Relaxed structures from a DFT study of interstitial H near the interface of amorphous Al2O3 on amorphous InGaZn4O7

They can include metastable forms and reference structures, such as a clean host or a free molecule. Learned potentials proposed many of the starting structures, and made any amorphous part.

A periodic cell (Al104Ga22HIn22O310Zn88, net moment 1 μB), relaxed in HSE06:
547
Lattice="11 11 0 -11 11 0 0 0 25.5228" pbc="T T T"
Zn 3.568 4.389 0.035
Al -7.38 12.346 0.028
Al 3.62 12.345 0.032
Zn 3.569 15.388 0.035
Zn 0.559 1.343 0.183
O -2.435 7.761 0.164
Zn 0.559 12.341 0.184
O -5.483 14.883 0.161
O 5.517 14.882 0.163
O -2.436 18.761 0.164
Al -0.307 4.588 0.326
Al -0.309 15.588 0.327
Zn 2.242 6.974 0.357
Zn -0.479 7.908 0.423
Zn -5.909 8.635 0.361
Zn 5.091 8.634 0.362
Zn 2.242 17.975 0.358
Zn -0.48 18.908 0.418
Ga -4.353 11.499 0.49
Ga 6.646 11.498 0.494
O -3.995 9.73 0.561
O 7.005 9.73 0.562
In -3.422 5.827 0.66
In -3.423 16.827 0.659
O -7.797 8.842 0.765
O 3.202 8.84 0.765
O 3 5.613 1.419
O -4.987 7.203 1.411
O 6.014 7.203 1.413
Zn -2.377 13.294 1.411
Zn 8.621 13.296 1.411
O 3 16.613 1.419
O -7.042 12.864 1.685
O 3.96 12.86 1.69
O -0.563 1.557 1.823
O -0.562 12.556 1.825
O -3.225 3.98 2.058
O -0.126 4.481 2.109
O 0.871 7.603 2.091
In -3.25 8.453 2.1
In 7.75 8.454 2.101
O -4.129 12.362 2.095
O 6.872 12.362 2.099
O -3.225 14.98 2.056
O -0.127 15.48 2.11
O 0.872 18.603 2.088
In -5.277 14.197 2.257
In 5.723 14.196 2.26
Zn 4.465 6.525 2.373
Zn 4.466 17.523 2.372
O -2.344 6.587 2.544
O -2.343 17.587 2.544
Zn 1.367 5.704 2.567
Zn -8.631 8.904 2.606
Zn 2.37 8.904 2.607
Zn 1.367 16.703 2.566
Zn -0.272 10.898 2.797
Zn 10.723 10.899 2.795
O -1.461 9.362 2.936
O -1.461 20.361 2.94
O -9.318 10.687 3.035
O 1.686 10.686 3.037
Ga -7.944 11.964 3.04
Ga 3.059 11.962 3.048
Zn 0.337 2.799 3.151
Zn 0.34 13.797 3.151
O 4.877 4.877 3.303
O 4.877 15.877 3.304
Zn -0.506 7.701 3.538
Zn -0.506 18.698 3.532
In -2.061 4.828 3.635
O -7.204 7.913 3.613
O 3.797 7.915 3.616
O -4.044 9.58 3.624
O 6.959 9.58 3.627
In -2.059 15.826 3.633
O 2.182 2.452 3.79
O -6.596 11.016 3.83
O 4.408 11.016 3.84
Zn -4.691 11.644 3.843
O 2.184 13.452 3.792
Zn 6.313 11.644 3.85
O 1.963 5.464 4.44
Zn -5.714 8.943 4.432
Zn 5.29 8.943 4.436
O -5.453 13.543 4.354
O 5.55 13.544 4.359
O 1.962 16.465 4.44
In 3.445 3.861 4.627
Ga -2.359 10.007 4.58
Ga 8.64 10.004 4.585
In 3.443 14.863 4.632
O -0.787 3.402 4.681
O -0.786 14.4 4.682
Zn -5.241 5.718 4.833
O -0.727 11.157 4.781
O 10.272 11.158 4.782
Zn -5.24 16.715 4.833
O 0.921 8.376 4.865
O 0.924 19.378 4.859
O -1.037 6.304 5.017
O -1.036 17.304 5.014
Zn 2.609 7.317 5.075
Zn 2.611 18.315 5.074
Zn -9.991 10.322 5.207
Zn 1.007 10.319 5.217
O -3.417 5.02 5.281
O -3.33 11.421 5.343
O -3.416 16.015 5.278
O 7.671 11.417 5.354
O -4.653 7.37 5.558
O 6.348 7.366 5.556
In 0.39 4.836 5.732
Zn -6.745 11.477 5.713
Zn 4.265 11.474 5.725
In 0.39 15.834 5.733
O -2.073 8.623 5.759
O -2.074 19.622 5.768
Ga -2.877 6.864 5.906
Zn -1.579 12.542 5.931
Zn 9.415 12.537 5.937
Ga -2.876 17.859 5.901
O -6.357 15.636 6.083
O 4.643 15.641 6.083
O -5.929 9.742 6.189
O 5.086 9.74 6.197
O -8.593 11.232 6.204
O 2.414 11.228 6.204
In -4.553 14.216 6.181
In 6.448 14.222 6.181
In -0.265 7.938 6.598
In -0.258 18.937 6.59
O 1.802 3.59 6.676
O 1.811 14.593 6.673
O 3.246 7.729 6.847
O 3.245 18.727 6.847
Zn -4.375 10.804 6.891
Zn 6.631 10.802 6.912
Zn 1.512 1.667 7.029
O -5.632 12.456 7.012
O 5.376 12.458 7.023
Zn 1.526 12.67 7.026
O -2.814 13.452 7.141
O 8.187 13.458 7.143
Zn -5.668 8.132 7.227
Zn 5.324 8.127 7.228
O 0.561 6.164 7.417
Zn -8.226 9.588 7.44
Zn 2.774 9.59 7.448
O 0.559 17.164 7.416
O 0.738 9.481 7.47
O 0.739 20.477 7.473
O -0.302 1.472 7.6
O -0.292 12.479 7.586
O -2.26 6.923 7.728
O -2.267 17.908 7.722
Zn 4.684 5.111 7.972
Zn 4.686 16.122 7.971
Zn 2.329 6.787 8.237
O -4.747 15.035 8.193
O 6.257 15.048 8.188
Zn 2.325 17.79 8.238
O -4.243 9.63 8.416
Ga 1.968 3.838 8.53
O -5.399 6.76 8.541
O 5.602 6.752 8.535
O 6.765 9.647 8.45
Zn -1.286 13.867 8.542
Ga 1.974 14.839 8.529
Zn -1.298 2.864 8.55
Zn 0.045 10.842 8.642
Zn -6.772 12.196 8.566
Zn 4.239 12.188 8.58
Zn 0.042 21.832 8.648
Zn -3.688 5.634 8.834
Zn -3.996 13.366 8.808
Zn 6.993 13.373 8.803
Zn -3.692 16.628 8.831
O -7.172 10.308 8.925
O 3.838 10.305 8.925
O -8.449 13.122 8.898
O 2.559 13.124 8.896
Zn -0.75 5.728 8.956
Zn -0.752 16.727 8.959
O 3.118 5.121 9.118
In 8.33 8.511 9.133
O 3.118 16.126 9.116
In -2.68 8.525 9.156
O -2.208 4.474 9.347
O -2.212 15.474 9.342
O 0.396 4.017 9.427
O 0.398 15.019 9.42
O -1.489 10.139 9.687
O 9.503 10.127 9.692
O 2.365 7.742 9.855
O -5.319 12.381 9.919
O 5.686 12.411 9.936
O 2.351 18.743 9.857
Zn -5.335 10.212 10.03
Zn 5.703 10.242 10.092
O -2.405 13.048 10.065
O 8.56 13.048 10.081
O -0.532 7.122 10.277
O -9.829 10.967 10.26
O 1.172 10.967 10.259
O -0.548 18.134 10.27
O -3.455 7.08 10.414
Zn -5.466 7.27 10.407
Zn 5.531 7.275 10.398
O -3.46 18.095 10.413
In -8.162 9.613 10.699
In 2.852 9.614 10.692
Ga -2.443 11.372 10.82
Ga 8.562 11.372 10.815
In -8.851 12.69 10.983
In 2.15 12.69 10.98
Ga -2.575 3.684 11.112
Ga 1.107 7.259 11.069
Ga -2.567 14.678 11.108
Ga 1.091 18.26 11.069
Zn 3.485 5.085 11.239
O -6.248 8.841 11.236
O 4.765 8.841 11.242
Zn 3.471 16.104 11.239
O -3.769 10.178 11.277
Zn 0.408 4.404 11.391
Zn -0.215 9.965 11.393
O 7.174 10.394 11.374
Ga -5.577 13.437 11.406
Ga 5.404 13.473 11.4
O -4.385 14.868 11.373
O 6.608 14.892 11.367
Zn 0.408 15.396 11.389
Zn -0.225 20.959 11.395
O -7.279 14.161 11.489
O 3.702 14.18 11.493
Zn -2.004 6.948 11.726
Zn -2.016 17.96 11.732
O -7.523 11.312 11.84
O 3.486 11.315 11.822
O -1.397 15.941 11.839
O -1.399 4.934 11.854
O 4.954 6.138 11.946
H -3.963 11.833 11.864
O -6.053 6.142 11.952
O 1.209 8.814 12.042
O 1.197 19.812 12.046
O 1.721 5.766 12.056
O 0.716 13.644 12.144
O 1.707 16.767 12.053
O 0.725 2.655 12.155
O -1.234 11.4 12.186
O 9.789 11.422 12.162
O -1.568 8.635 12.656
O -1.591 19.658 12.65
Zn -4.529 5.298 12.79
Zn -4.526 16.291 12.784
O -2.533 2.643 12.901
O -2.504 13.687 12.935
Zn -6.275 7.852 12.981
Zn 4.743 7.851 12.98
Zn 7.751 9.593 13.03
Ga -0.814 1.962 13.112
Zn -3.224 9.545 13.055
O 5.627 12.638 13.141
Ga -0.807 12.951 13.114
O -5.425 12.665 13.21
Al 4.113 11.541 13.424
Al -6.933 11.537 13.456
O -3.001 6.238 13.626
O -2.994 17.238 13.615
Zn 0.049 8.581 13.697
Zn 0.025 19.59 13.698
Zn -1.329 5.295 13.807
Zn -1.334 16.271 13.794
O 3.02 7.542 13.89
O 3.006 18.535 13.891
Al 2.025 6.077 14.04
Al 2.002 17.073 14.043
O -4.66 8.329 14.104
O 6.349 8.332 14.11
Ga -3.873 13.443 14.133
Ga 7.117 13.424 14.122
Zn -6.697 14.234 14.101
Zn 4.308 14.253 14.096
Zn 1.539 2.721 14.157
O 2.741 4.437 14.241
Zn 1.555 13.712 14.156
O 2.735 15.438 14.238
O 0.226 17.687 14.234
O 0.244 6.676 14.25
O 4.234 9.997 14.346
O -7.867 12.659 14.317
O 3.174 12.67 14.28
O 6.185 15.068 14.349
O 0.167 1.261 14.437
O -0.433 3.763 14.405
O -6.781 9.987 14.355
O 0.189 12.255 14.429
O -0.399 14.772 14.408
O -4.805 15.08 14.353
O -3.777 10.631 14.607
O 7.219 10.645 14.618
O 1.251 9.641 14.846
O 1.242 20.642 14.848
Al -3.443 7.312 14.985
Al -8.149 8.917 14.96
Al 2.866 8.931 14.954
Al -3.424 18.318 14.975
Al -5.209 9.765 15.255
Al 5.798 9.768 15.259
Al -10.63 11.015 15.569
Al 0.372 11.009 15.566
O -3.2 12.883 15.779
O 7.798 12.893 15.777
O -1.954 18.835 15.845
O -1.985 7.839 15.857
O 4.355 5.691 16.022
O 1.847 6.015 16.005
O -1.28 10.425 15.965
O 9.717 10.43 15.973
Al -2.872 11.176 15.987
Al 8.13 11.186 15.992
O 4.338 16.69 16.022
O 1.809 17.003 15.992
Al -0.23 3.79 16.124
Al 0.216 6.709 16.071
Al -0.218 14.804 16.128
Al -5.097 15.783 16.062
Al 5.891 15.776 16.066
Al 0.18 17.722 16.055
Al 2.975 4.437 16.157
O -4.207 6.378 16.235
O -6.408 14.242 16.166
O 4.593 14.245 16.171
Al 2.96 15.443 16.155
O -4.177 17.381 16.238
O 1.499 3.272 16.276
O 1.507 14.26 16.277
O -0.884 5.435 16.604
O -7.825 8.406 16.602
O 3.184 8.421 16.598
O -5.662 11.168 16.555
O 5.334 11.167 16.563
O -0.899 16.437 16.603
O -4.657 8.897 16.701
O 6.361 8.903 16.705
O -3.599 4.166 16.982
Al -1.271 8.965 16.97
O -3.603 15.16 16.981
Al -1.268 19.97 16.974
O 0.333 8.195 17.067
O 0.911 11.545 17.068
O -10.093 11.555 17.07
Al -6.154 12.782 17.12
Al 4.844 12.784 17.123
O 0.33 19.195 17.073
O -1.144 13.896 17.247
O -1.151 2.894 17.252
Al 3.505 6.493 17.409
Al 3.508 17.493 17.417
Al 1.625 2.01 17.539
Al 1.623 13.003 17.541
Al -3.029 13.544 17.524
Al 7.965 13.546 17.528
Al -2.455 16.372 17.547
Al -2.441 5.366 17.553
O -3.262 10.994 17.728
O 7.737 11.009 17.734
Al -4.584 7.454 17.795
Al 6.418 7.461 17.798
Al 1.923 8.655 17.834
Al 1.916 19.647 17.841
O 3.076 4.728 17.942
O -7.71 12.534 17.947
O 3.066 15.732 17.941
Al -4.92 10.24 17.975
Al 6.083 10.246 17.98
O 3.289 12.533 17.951
O -4.826 13.339 18.211
O 6.172 13.344 18.213
O -5.982 6.563 18.446
O 5.017 6.57 18.441
O -3.222 6.596 18.567
O 2.413 7.197 18.626
O -3.225 17.6 18.574
O 2.415 18.193 18.634
O -1.509 9.431 18.671
O -1.516 20.432 18.673
O -8.787 10.035 18.84
O 2.216 10.036 18.844
O 1.096 2.945 18.934
O 1.095 13.943 18.934
Al -0.801 3.077 19.106
O -1.831 4.578 19.107
O -5.01 8.819 19.081
O 5.989 8.824 19.082
O -2.202 12.893 19.076
O 8.794 12.9 19.086
Al -0.802 14.077 19.102
O -1.839 15.575 19.102
Al -2.058 11.135 19.234
Al 8.94 11.14 19.239
Al -7.673 11.336 19.249
O -5.913 11.128 19.319
O 5.09 11.133 19.326
Al 3.33 11.337 19.254
Al 2.512 4.188 19.494
Al 2.509 15.186 19.493
Al -5.26 14.1 19.72
Al 5.74 14.101 19.725
O -4.55 4.694 20.059
O 1.137 5.295 20.074
Al -5.811 5.933 20.084
Al 5.189 5.934 20.078
Al -0.994 8.507 20.066
O -7.054 14.108 20.108
O 3.945 14.11 20.109
O -4.552 15.694 20.055
O 1.137 16.293 20.077
Al -0.995 19.506 20.066
Al -2.823 5.63 20.154
O 0.732 8.411 20.153
Al -2.822 16.628 20.154
O 0.731 19.412 20.15
Al 2.029 6.959 20.334
O -0.325 11.251 20.264
O 10.674 11.253 20.264
Al 2.029 17.956 20.339
Al -9.822 10.147 20.423
Al 1.18 10.146 20.425
O -1.672 7.002 20.465
O -1.667 17.999 20.466
O 3.571 5.577 20.637
Al -5.951 8.64 20.569
Al 5.048 8.642 20.57
O -3.241 10.81 20.555
O 7.758 10.812 20.558
O 3.571 16.577 20.642
O -8.552 11.418 20.787
O 2.447 11.419 20.79
O -0.47 3.028 20.944
Al -4.893 11.343 20.85
Al 6.107 11.345 20.86
O -0.472 14.027 20.942
O -7.679 8.33 20.977
O 3.32 8.331 20.975
O -5.093 13.065 21.142
O 5.905 13.068 21.147
O -5.141 7.156 21.192
O 5.858 7.156 21.19
Al 0.569 4.361 21.422
Al 0.568 15.357 21.424
O -1.479 9.189 21.645
O -1.479 20.189 21.645
Al -0.253 1.427 21.667
O -5.697 9.988 21.654
O 5.302 9.986 21.658
Al -0.253 12.426 21.665
Al -6.736 13.629 21.845
Al 4.26 13.631 21.847
O 2.186 3.764 22.039
O -2.627 5.551 22.023
O 2.187 14.76 22.042
O -2.629 16.55 22.023
O 1.84 6.639 22.137
O 1.839 17.64 22.139
Al -1.971 7.298 22.188
Al -2.59 10.491 22.224
Al 8.41 10.49 22.225
Al -1.971 18.297 22.188
O -10.053 10.079 22.358
O 0.948 10.078 22.36
Al 3.284 5.332 22.505
O -1.762 12.13 22.522
O 9.239 12.129 22.524
Al 3.284 16.332 22.507
Al -8.649 11.321 22.577
Al 2.35 11.321 22.58
Al -8.015 8.064 22.745
Al 2.984 8.064 22.743
O -7.039 12.147 22.767
O 3.96 12.148 22.769
O -6.284 15.077 22.817
O 4.715 15.077 22.82
O 1.07 1.619 22.927
O 1.068 12.619 22.928
O -0.215 4.817 22.958
O -3.365 7.931 23.008
O 7.635 7.931 23.007
O -4.158 11.323 22.992
O 6.841 11.324 22.991
O -0.215 15.816 22.959
Al -5.021 7.213 23.082
Al 5.979 7.213 23.08
O -6.784 6.821 23.162
O 4.216 6.821 23.159
Al -2.044 4.588 23.339
O -0.56 7.493 23.265
Al -2.045 15.587 23.339
O -0.561 18.493 23.267
Al -0.382 9.308 23.365
Al -5.929 10.565 23.377
Al 5.07 10.564 23.38
O -3.442 14.38 23.398
O 7.559 14.381 23.399
Al -0.383 20.308 23.364
O -7.741 9.846 23.476
O 3.26 9.845 23.477
Al -3.098 12.66 23.543
Al 7.902 12.661 23.544
Al 0.823 6.357 23.647
Al 0.822 17.356 23.648
Al 1.647 3.267 23.763
Al 1.647 14.266 23.766
O -2.033 9.947 23.888
O 8.966 9.946 23.888
Al -4.956 15.216 24
Al 6.044 15.216 24.002
O 2.279 5.09 24.082
O -5.245 8.866 24.079
O 5.756 8.866 24.081
O 2.278 16.089 24.083
O -4.459 5.876 24.213
O 1.943 7.868 24.21
O -4.46 16.876 24.212
O 1.942 18.868 24.212
Al -3.298 8.89 24.546
Al 7.701 8.89 24.546
O -7.987 13.735 24.756
O 3.012 13.734 24.761
Al -8.879 9.571 24.992
Al 2.121 9.57 24.992
O 0.393 3.166 25.087
O -1.921 4.746 25.119
O 0.301 9.535 25.074
O -5.951 11.411 25.073
O 5.049 11.41 25.076
O 0.391 14.165 25.088
O -1.922 15.746 25.119
O 0.301 20.536 25.073
O -2.981 12.474 25.265
O 8.017 12.473 25.267
O 0.349 6.156 25.414
O 0.348 17.155 25.414
O -8.825 11.32 25.491
O 2.175 11.318 25.49
